Relaxed surfaces of Zr5MoN6 (C2/m)

Miller indices refer to the conventional cell with roughly a = 5.6 Å, b = 9.7 Å, c = 5.6 Å, beta = 109.5°. A slab's termination, or an adsorbate's site, needn't be the most stable one. Unless it was free, the lattice is the bulk crystal's, which may come from another functional.

A (131) slab with MoN6Zr3 beyond the crystal's formula (Mo5N30Zr23), relaxed in r2SCAN:
58
Lattice="7.1839 0 0 -2.8293 8.6103 0 0 0 24.1763" pbc="T T F"
N 4.331 1.458 7.43
N 0.008 0.069 7.487
Zr 2.196 0.695 7.633
Zr 6.453 2.181 7.63
Zr 3.562 3.677 7.596
N 3.155 5.839 7.636
N 0.12 7.293 7.58
Zr 2.187 7.819 7.627
N 1.529 2.751 7.653
N 5.633 4.181 7.672
Mo -2.028 6.683 7.863
Zr 0.054 7.063 9.75
Zr -2.768 8.536 9.745
N 2.206 0.722 9.8
Mo 4.364 1.507 9.797
N -0.639 2.15 9.779
Zr 1.445 2.943 9.794
N 3.596 3.628 9.759
Zr -1.341 4.322 9.772
N 0.766 5.008 9.811
Zr 2.862 5.707 9.831
N 2.224 7.873 9.784
N -2.101 6.407 9.938
N -2.801 8.589 12.048
Zr 2.197 0.69 12.088
N 4.366 1.4 12.128
Zr -0.659 2.114 12.089
N 1.491 2.799 12.082
Zr 3.614 3.529 12.058
N 5.761 4.255 12.061
Mo 0.783 4.995 12.088
N 2.989 5.734 12.115
Zr -2.048 6.461 12.118
N 0.074 7.191 12.095
Zr 2.225 7.875 12.088
N 3.667 3.582 14.238
Zr -1.296 4.282 14.345
N 2.189 0.658 14.376
Zr 4.333 1.454 14.432
N -0.658 2.116 14.392
Zr 1.511 2.926 14.426
N 0.799 4.981 14.365
Zr 2.906 5.667 14.404
N -2.031 6.361 14.418
Zr 0.121 7.047 14.382
N 2.205 7.839 14.397
Mo 4.385 8.482 14.38
Mo 3.593 3.306 16.313
Zr 2.199 0.684 16.544
Zr -0.621 2.171 16.549
N 5.594 4.15 16.54
N 3.117 5.809 16.504
N 0.037 7.238 16.523
Zr 2.297 7.808 16.546
N 1.445 2.696 16.596
Zr -1.996 6.313 16.58
N 4.387 1.31 16.69
N -2.765 8.531 16.747

A (131) slab with N10Zr4 beyond the crystal's formula (Mo8N58Zr44), relaxed in r2SCAN:
110
Lattice="9.6488 0 0 3.1645 12.8214 0 0 0 24.2011" pbc="T T F"
N 8.057 11.133 7.517
N 4.769 11.167 7.544
N 11.223 11.196 7.455
Zr 0.056 0.033 7.639
N 4.71 1.366 7.641
Zr 3.145 2.966 7.573
N 1.983 4.742 7.585
Zr 3.149 6.469 7.579
N 4.688 8.102 7.633
N 11.37 8.116 7.636
N 8.027 8.236 7.646
Zr 6.413 9.583 7.609
Zr 9.634 9.588 7.636
Zr 9.556 12.819 7.641
N 8.046 1.261 7.693
N 1.768 1.36 7.657
Zr 3.192 9.706 7.701
N 4.758 4.774 7.834
Mo 6.417 12.561 7.921
Mo 4.942 4.719 9.578
Zr 1.507 4.756 9.608
Zr 8.023 7.831 9.643
Zr 8.043 1.68 9.707
N 3.211 3.177 9.678
N 3.184 6.375 9.71
N 6.41 9.49 9.742
Zr 4.858 1.673 9.801
N 9.606 3.21 9.787
Zr 4.857 7.884 9.775
Zr 11.196 8.009 9.802
N 9.555 9.528 9.797
Zr 7.973 11.167 9.827
N 3.169 12.806 9.758
N 9.586 12.794 9.785
N 3.237 0.005 9.918
Zr 1.545 1.649 9.882
N 6.448 3.183 9.886
N 6.426 6.318 9.905
N 9.627 6.325 9.903
N 3.249 9.537 9.857
Mo 11.227 11.097 9.86
Zr 4.838 11.185 9.852
Zr 7.994 4.736 9.959
Zr 9.588 0.003 12.041
Zr 3.2 3.182 12.014
N 8.056 7.93 12.049
N 11.221 7.979 12.045
Zr 6.417 12.74 12.033
Zr 6.438 0.011 12.093
N 1.595 1.54 12.14
N 4.802 1.568 12.118
N 8.02 1.565 12.125
Mo 9.63 3.168 12.101
N 1.591 4.77 12.076
N 4.809 4.767 12.083
N 8.016 4.796 12.061
Zr 3.172 6.324 12.108
N 4.741 7.964 12.069
Zr 3.188 9.582 12.116
Mo 6.388 9.578 12.101
Zr 9.588 9.575 12.085
N 8.034 11.193 12.132
Zr 6.411 3.153 12.188
Zr 9.672 6.333 12.16
Zr 6.359 6.417 12.168
N 4.719 11.226 12.152
N 11.203 11.178 12.156
Zr 1.617 1.6 14.242
N 3.185 0.018 14.296
N 9.633 0.01 14.298
N 3.163 3.152 14.315
Zr 8.066 4.686 14.319
N 6.374 6.331 14.284
Zr 7.937 7.972 14.349
Mo 11.197 8.059 14.342
N 9.526 9.62 14.344
N 9.654 3.126 14.414
Zr 4.753 4.662 14.4
N 3.19 6.363 14.416
N 9.606 6.35 14.443
Zr 4.802 7.989 14.375
N 3.22 9.629 14.404
Zr 11.229 11.148 14.399
Zr 7.919 11.272 14.426
N 6.4 3.158 14.524
Zr 1.568 4.655 14.494
N 6.365 9.666 14.459
N 9.591 12.781 14.491
Mo 4.669 1.616 14.623
Zr 8.104 1.579 14.593
Zr 4.753 11.326 14.558
Mo 6.358 6.596 16.28
N 4.853 1.562 16.367
N 7.843 4.975 16.544
N 1.565 5.075 16.508
Zr 9.584 9.451 16.5
N 7.627 1.594 16.616
Zr 6.466 3.37 16.629
N 4.901 4.97 16.56
Zr 3.22 6.337 16.56
Zr 9.555 6.303 16.563
Zr 3.142 9.569 16.565
Zr 6.363 9.573 16.592
N 4.749 10.921 16.555
N 11.054 11.041 16.565
N 8.087 11.054 16.568
Zr 9.626 12.688 16.622
N 4.718 8.024 16.684
N 8.007 7.99 16.657
N 11.201 7.961 16.746

A (131) slab with N12Zr10 beyond the crystal's formula (Mo3N30Zr25), relaxed in r2SCAN:
58
Lattice="7.1839 0 0 -2.8293 8.6103 0 0 0 24.2011" pbc="T T F"
N -2.08 6.428 7.423
N 2.209 7.861 7.508
Zr 0.019 0.053 7.615
N 2.196 0.55 7.61
Zr 4.206 1.483 7.628
N 6.312 2.054 7.571
N 3.826 3.637 7.587
Zr -1.268 4.209 7.645
N 0.762 5.129 7.654
Zr 3.002 5.652 7.664
Zr 0.044 7.133 7.665
N -2.796 8.604 9.71
Zr 2.132 0.76 9.836
N 4.316 1.399 9.767
Zr -0.652 2.138 9.841
Zr 3.618 3.561 9.846
N -1.368 4.295 9.796
Zr 0.808 4.901 9.81
N 2.893 5.699 9.815
Mo 5.032 6.426 9.77
N 0.059 7.143 9.807
Zr 2.269 7.872 9.831
N 1.49 2.844 9.964
Zr 4.321 8.581 11.978
N 2.155 0.666 12.085
Mo 4.349 1.413 12.101
N -0.642 2.16 12.116
N 3.667 3.586 12.104
Zr -1.396 4.268 12.094
N 0.763 5.007 12.096
Zr 2.934 5.718 12.101
N -2.079 6.429 12.106
Zr 0.08 7.168 12.107
N 2.201 7.85 12.097
Zr 1.547 2.855 12.223
N -2.806 8.591 14.237
Zr 2.165 0.688 14.36
N 4.381 1.427 14.434
Zr -0.619 2.065 14.365
Zr 3.599 3.564 14.37
N -1.375 4.293 14.394
Mo 0.836 5.009 14.431
N 2.975 5.737 14.386
Zr -2.124 6.535 14.391
N 0.052 7.141 14.405
Zr 2.25 7.875 14.355
N 1.48 2.831 14.491
Zr -1.36 4.303 16.536
Zr 2.866 5.784 16.537
N 5.106 6.307 16.547
N 2.385 0.772 16.63
Zr 4.491 1.343 16.573
N -0.683 2.275 16.591
Zr 1.494 2.773 16.586
Zr -0.048 7.227 16.556
N 2.042 7.798 16.614
N 3.658 3.575 16.693
N 0.764 5.008 16.779
